Relaxed surfaces of Ti8Ga2C4Bi3 (R3)

Miller indices refer to the conventional cell with roughly a = 6.2 Å, c = 53.3 Å. A slab's termination, or an adsorbate's site, needn't be the most stable one. Unless it was free, the lattice is the bulk crystal's, which may come from another functional.

A (0001) slab (6 Bi, 8 C, 4 Ga and 16 Ti atoms), relaxed in r2SCAN:
34
Lattice="6.1889 0 0 -3.0945 5.3598 0 0 0 28.5428" pbc="T T F"
Bi 2.413 0.085 7.353
Bi 4.909 2.047 7.353
Bi 1.961 3.228 7.353
Ti 0.04 1.782 9.831
Ti 3.094 1.787 9.836
Ti -1.571 4.434 9.831
Ti 1.531 4.503 9.831
C 0 3.573 10.929
C 1.562 0.876 10.96
C 4.649 0.915 10.96
C 3.072 3.569 10.96
Ti 0 0 12.093
Ti -1.549 2.684 12.096
Ti 1.544 2.676 12.096
Ti 0.005 5.359 12.096
Ga 0 1.788 14.272
Ga 3.094 1.787 14.272
Ga -1.546 4.466 14.272
Ga 1.546 4.466 14.272
Ti -1.544 2.676 16.449
Ti 1.549 2.684 16.449
Ti -0.005 5.359 16.449
Ti 0 0 16.452
C 1.54 0.915 17.585
C 4.627 0.876 17.585
C 0 3.573 17.615
C 3.117 3.568 17.585
Ti -0.04 1.782 18.714
Ti 3.094 1.787 18.708
Ti 1.571 4.434 18.714
Ti -1.531 4.503 18.714
Bi 3.774 0.083 21.192
Bi 1.279 2.05 21.192
Bi 4.23 3.227 21.192
